Relaxed structures: amorphous Fe62B26Ti12

A learned potential made each cell by melting and quenching, and DFT then relaxed it at 0 K.

A cell of the glass, with its volume free (26 B, 62 Fe and 12 Ti atoms), relaxed in r2SCAN:
100
Lattice="10.1911 0 0 0 10.1911 0 0 0 10.1911" pbc="T T T"
Fe 4.362 6.545 0.199
B 10.07 4.405 0.262
B 6.623 6.235 0.305
Fe 1.016 8.933 0.286
B 7.55 0.704 0.54
Fe 7.898 4.692 0.459
Ti 1.854 6.381 0.633
Fe 9.797 0.645 0.753
Fe 3.413 8.699 0.93
Ti 2.626 1.056 1.103
Fe 8 9.007 1.196
Fe 5.394 0.337 1.283
Fe 5.786 7.98 1.262
Ti 6.606 2.772 1.476
B 3.702 5.006 1.532
Fe 4.205 3.008 1.794
Fe 9.266 3.103 1.888
B 0.723 1.883 2.043
Fe 9.762 5.433 2.004
Fe 5.727 5.228 2.059
Fe 10.056 7.724 2.067
Ti 1.648 4.04 2.211
B 1.84 8.152 2.237
Fe 7.663 6.728 2.323
B 7.929 4.627 2.588
Fe 3.559 6.819 2.692
Fe 7.923 0.766 2.768
B 1.282 6.443 2.864
Fe 0.595 10.043 2.899
B 5.679 7.057 3.175
Fe 3.293 9.465 3.211
Fe 4.945 1.344 3.398
Fe 6.028 9.183 3.38
Fe 2.379 1.685 3.587
B 5.535 3.319 3.594
Fe 8.725 8.629 3.625
Fe 3.88 4.464 3.722
Fe 7.558 2.974 3.776
Ti 10.141 2.551 4.181
Fe 1.257 8.042 4.262
B 2.029 3.67 4.428
Ti 9.471 6.053 4.362
B 6.891 7.515 4.369
Ti 6.554 5.269 4.456
Fe 2.169 5.835 4.662
Fe 4.492 7.412 4.962
B 7.571 8.948 5.176
Fe 8.983 0.367 5.283
Fe 6.54 0.697 5.299
Fe 3.979 2.481 5.321
Fe 4.183 10.062 5.318
Ti 1.273 0.152 5.474
B 8.219 2.263 5.504
B 5.951 8.767 5.636
B 1.794 2.525 5.711
Fe 6.191 3.028 5.838
Fe 4.511 5.18 5.852
B 2.724 4.108 5.97
Fe 0.62 4.479 6.023
B 0.884 6.846 6.023
Fe 9.534 8.35 6.034
Fe 8.305 4.188 6.254
Fe 7.134 6.918 6.412
Fe 2.521 8.242 6.379
Fe 10.157 2.034 6.664
B 6.325 4.855 6.863
Fe 3.013 1.156 7.079
Fe 2.458 5.876 7.09
Fe 9.584 6.079 7.229
Fe 7.377 9.321 7.171
B 9.735 0.074 7.339
Fe 4.876 8.985 7.377
Fe 5.368 1.258 7.506
Ti 7.853 1.508 7.58
Fe 1.691 3.145 7.781
Ti 4.215 3.659 7.797
Ti 4.907 6.529 7.836
B 8.493 7.656 7.934
Fe 0.598 8.042 8.046
Fe 9.379 3.837 8.418
Fe 7.487 5.643 8.447
Fe 6.68 3.426 8.506
Fe 1.331 0.282 8.646
B 9.823 1.377 8.688
Fe 1.082 5.169 8.864
Fe 2.83 7.808 8.852
B 3.185 5.596 8.999
B 2.682 1.951 9.096
Fe 6.776 7.76 9.12
Fe 8.898 9.512 9.118
Fe 3.651 10.145 9.174
Fe 6.263 9.923 9.344
B 4.779 8.387 9.469
B 6.614 1.676 9.61
Fe 4.669 2.067 9.757
Fe 8.507 2.35 9.96
Fe 5.251 4.511 10.009
Ti 9.226 6.801 9.993
Fe 0.834 2.56 10.076
Fe 2.838 3.839 10.123

A cell of the glass, with its volume free (26 B, 62 Fe and 12 Ti atoms), relaxed in r2SCAN:
100
Lattice="10.1871 0 0 0 10.1871 0 0 0 10.1871" pbc="T T T"
Fe 3.989 4.813 0.186
Ti 8.559 6.67 0.204
Fe 5.226 0.747 0.283
Ti 1.161 4.659 0.348
Fe 2.811 6.993 0.544
Fe 6.756 8.78 0.519
B 0.175 0.431 0.765
Fe 6.914 2.337 0.83
Fe 5.507 6.68 0.793
B 4.664 2.745 1.006
Ti 1.788 9.052 1.599
Fe 1.048 2.345 1.66
Ti 8.809 4.047 1.667
Fe 0.523 6.79 1.662
Fe 3.151 1.053 1.846
B 7.174 5.683 1.807
Fe 9.012 1.434 1.912
B 7.135 7.407 1.934
Fe 5.688 4.236 2.056
B 4.078 5.904 2.117
Fe 6.927 0.347 2.247
Fe 3.196 3.705 2.223
B 2.345 5.684 2.158
Ti 4.764 8.844 2.229
Ti 9.162 8.965 2.15
Fe 0.903 4.436 2.941
Ti 4.968 1.717 3.11
Fe 8.65 6.46 3.051
Fe 2.814 7.489 3.15
Fe 0.718 0.419 3.303
Fe 7.373 2.655 3.299
Fe 5.854 6.322 3.292
Fe 7.105 8.599 3.544
Fe 9.807 2.634 3.746
B 7.352 4.807 3.664
B 1.143 8.655 3.926
B 9.125 4.595 3.968
Fe 3.045 9.92 4.017
Fe 2.346 2.388 4.058
Fe 0.748 6.5 4.14
Ti 3.32 5.383 4.305
Fe 5.484 3.818 4.428
Ti 8.406 0.597 4.672
B 7.37 7.041 4.69
Fe 5.771 10.099 4.657
Fe 4.865 7.788 4.768
Fe 9.195 8.233 4.904
B 0.55 1.489 5.056
B 6.329 1.997 5.052
Fe 7.966 3.377 5.529
Ti 0.737 3.98 5.511
Fe 8.715 5.764 5.649
Fe 2.514 7.955 5.596
Fe 4.322 1.439 5.717
B 4.031 9.417 5.752
Fe 0.72 9.758 5.768
Ti 6.144 5.715 6.044
Fe 3.501 3.667 6.065
Fe 6.986 8.518 6.18
B 3.887 6.502 6.26
Fe 1.969 1.703 6.494
Fe 0.372 7.122 6.545
Fe 6.917 1.068 6.744
Fe 9.555 1.982 6.732
Fe 5.761 3.189 6.846
Fe 2.101 5.58 6.755
B 5.201 10.044 6.827
Fe 4.853 8.025 7.258
Fe 8.865 9.534 7.299
Fe 2.856 9.843 7.438
Fe 8.536 7.182 7.644
Fe 9.897 4.661 7.696
B 1.084 8.639 7.665
Fe 4.387 5.254 7.848
Fe 2.797 7.386 8.028
Fe 2.116 3.676 8.144
B 8.356 1.215 8.247
Fe 4.382 1.314 8.217
B 6.321 4.73 8.18
Fe 0.497 0.349 8.296
Fe 7.819 3.207 8.283
B 2.224 1.61 8.446
B 7.947 5.341 8.357
Fe 6.383 9.686 8.478
Fe 6.412 6.935 8.731
B 6.645 1.547 8.903
B 2.656 5.618 8.98
Fe 0.763 6.713 9.003
B 8 8.552 9.088
Fe 5.342 3.195 9.272
B 4.33 6.726 9.253
B 1.932 8.707 9.279
Ti 10.138 2.38 9.464
B 9.027 4.512 9.566
Fe 4.178 8.814 9.695
Fe 10.017 8.778 9.758
Fe 2.09 0.419 10.01
Fe 8.27 0.344 10.072
Fe 2.917 2.575 10.141
Fe 6.955 4.742 10.147

A cell of the glass, with its volume free (26 B, 62 Fe and 12 Ti atoms), relaxed in r2SCAN:
100
Lattice="10.2188 0 0 0 10.2188 0 0 0 10.2188" pbc="T T T"
Fe 6.096 6.666 0.127
Ti 1.26 8.442 0.097
Fe 9.053 2.869 0.313
Fe 7.309 4.687 0.313
Ti 6.8 1.647 0.425
Fe 9.102 7.204 0.41
Fe 3.856 7.459 0.633
Fe 7.262 9.247 0.604
Fe 9.522 0.014 0.702
B 0.975 6.112 0.807
Fe 4.173 2.678 0.855
Ti 3.194 4.979 0.94
Ti 2.311 0.968 1.131
Fe 4.874 10.195 1.283
Fe 1.229 3.409 1.4
Fe 9.415 5.132 1.401
B 0.082 1.693 1.681
B 2.186 6.866 1.78
B 7.52 3.219 1.981
Fe 5.617 4.426 2.043
Fe 7.58 6.742 2.208
B 6.617 0.094 2.373
Ti 5.485 7.921 2.426
Fe 2.799 8.75 2.418
Fe 8.341 1.317 2.517
Ti 0.147 7.446 2.635
B 3.96 1.328 2.688
Fe 5.808 2.039 2.747
B 7.677 4.765 2.692
Fe 8.251 9.045 2.739
Fe 9.428 3.446 2.93
Fe 0.509 10.017 2.866
Fe 1.154 5.105 3.043
Fe 3.277 3.274 3.233
Fe 1.164 2.299 3.544
Ti 3.458 5.949 3.752
Fe 5.02 10.073 3.779
B 5.052 3.864 3.984
Fe 2.69 0.552 4.107
Fe 6.135 5.606 4.091
B 9.086 0.207 4.251
B 9.323 1.919 4.327
Ti 7.259 3.159 4.417
Fe 8.575 5.763 4.352
Fe 7.077 0.461 4.595
Fe 7.017 7.93 4.692
Fe 3.934 8.31 4.672
Fe 1.612 8.575 4.658
B 1.997 4.224 4.777
Fe 9.345 8.473 4.815
Fe 4.686 1.964 4.934
Fe 0.616 0.639 5.248
Fe 10.17 3.611 5.337
Ti 0.678 6.319 5.302
Fe 4.041 4.367 5.823
B 6.996 6.113 5.854
Fe 4.972 6.664 5.957
Fe 2.363 2.518 6.111
Fe 8.761 1.594 6.318
Fe 5.59 9.394 6.255
Fe 8.083 4.388 6.392
Fe 2.656 7.185 6.516
Fe 7.92 9.454 6.643
Fe 6.314 1.666 6.725
B 6.587 7.574 6.742
Ti 3.22 10.054 6.655
Fe 8.599 6.901 6.935
B 4.291 2.363 6.997
Fe 1.836 4.822 6.997
B 9.915 5.123 6.998
Ti 0.473 8.92 6.993
Fe 0.844 1.181 7.463
B 3.869 5.788 7.537
Fe 9.945 3.173 7.816
Ti 6.197 5.345 7.94
Fe 0.436 6.718 8.17
Fe 4.559 7.79 8.163
B 2.417 8.394 8.198
B 1.733 3.029 8.253
Fe 7.615 3.016 8.387
Fe 5.807 0.113 8.612
Fe 8.52 0.773 8.637
Fe 3.102 1.535 8.59
Fe 3.545 4.067 8.581
Fe 6.877 8.243 8.586
B 1.859 10.022 8.646
Fe 5.376 2.631 8.77
Fe 8.913 5.027 8.804
Fe 9.067 8.613 8.855
B 0.191 10.139 9.034
Fe 2.483 6.481 9.093
B 7.848 6.618 9.088
B 4.414 5.864 9.33
Fe 0.932 4.557 9.548
Fe 3.565 9.497 9.606
Fe 0.703 1.801 9.738
B 4.541 1.111 9.9
B 2.39 3.018 9.954
B 5.221 4.44 10.016
B 5.412 8.652 10.094

A cell of the glass, with its volume free (26 B, 62 Fe and 12 Ti atoms), relaxed in r2SCAN:
100
Lattice="10.1999 0 0 0 10.1999 0 0 0 10.1999" pbc="T T T"
Fe 7.805 9.025 0.135
B 6.387 2.851 0.22
Fe 5.434 4.588 0.245
Fe 4.229 2.512 0.287
Fe 0.895 4.701 0.255
Fe 4.255 6.941 0.338
Fe 2.268 0.913 0.629
B 2.277 3.095 0.641
B 9.415 3.425 0.586
Fe 9.285 6.967 0.641
Fe 1.642 7.052 0.602
B 1.465 9.223 0.997
Fe 3.296 4.878 1.163
B 6.231 7.882 1.205
Fe 9.949 0.016 1.334
Ti 8.189 1.64 1.382
Ti 7.754 4.666 1.373
B 5.941 6.177 1.48
Fe 0.703 2.411 1.663
Ti 4.521 0.398 1.801
Fe 3.094 8.652 1.923
B 8.731 8.733 1.914
Fe 5.896 2.52 2.149
B 2.905 6.644 2.254
Fe 6.794 9.613 2.373
Fe 3.245 2.798 2.543
Fe 7.674 7.075 2.504
Fe 1.368 5.105 2.648
Fe 4.946 7.395 2.741
Ti 0.522 7.867 2.701
Fe 9.237 3.395 2.84
Fe 5.553 4.791 2.827
B 9.863 1.338 3.135
Ti 1.919 0.334 3.248
B 5.824 1.008 3.625
Fe 9.331 5.618 3.676
Fe 8.994 9.74 3.722
B 4.079 1.302 3.921
Fe 1.059 2.859 3.998
B 6.538 8.283 3.996
Fe 4.643 9.491 4.047
Fe 7.786 1.689 4.098
Fe 2.788 7.729 4.105
Ti 3.644 5.25 4.233
Fe 7.468 4.122 4.252
Fe 5.396 3.034 4.413
B 6.811 9.998 4.469
B 0.876 6.724 4.563
Fe 6.479 6.257 4.651
B 4.958 7.587 4.749
Fe 3.13 2.762 5.02
Ti 8.82 7.454 5.134
Fe 10.178 0.967 5.249
Fe 1.009 8.794 5.31
Fe 9.606 3.488 5.536
B 1.539 4.273 5.588
B 0.225 5.515 5.599
Fe 2.619 0.529 5.848
B 7.816 0.426 5.876
Ti 5.375 0.999 5.92
Fe 2.174 6.439 6.143
Fe 6.508 8.623 6.054
Fe 3.816 8.69 6.133
Fe 5.793 4.476 6.245
Fe 4.61 6.55 6.422
Fe 7.416 2.682 6.546
Fe 8.46 5.307 6.507
B 6.715 6.46 6.742
Fe 9.303 9.3 6.67
Fe 1.298 2.468 6.809
Fe 3.31 4.333 6.797
B 3.417 2.218 6.994
B 0.857 0.345 7.166
Fe 0.201 7.024 7.222
Fe 9.188 1.384 7.465
B 9.097 3.512 7.642
Fe 0.729 4.706 7.606
Fe 1.976 8.778 7.552
Fe 4.561 9.923 7.942
Fe 7.28 10.103 7.963
Ti 8.329 7.434 8.173
B 3.854 7.775 8.231
Fe 5.915 7.796 8.209
Ti 5.309 2.613 8.289
Fe 6.974 4.788 8.325
Fe 2.549 0.972 8.403
Fe 4.655 5.546 8.511
Fe 2.384 6.305 8.687
Fe 2.729 3.575 8.896
Fe 7.961 2.663 9.19
Fe 9.103 4.917 9.248
B 0.323 6.476 9.224
Ti 0.216 9.238 9.222
Ti 0.377 2.107 9.351
B 8.563 0.663 9.464
B 4.142 0.609 9.721
Fe 2.937 9.005 9.744
Fe 6.311 0.885 10.014
Fe 6.915 6.565 9.999
Fe 5.327 9.015 10.09
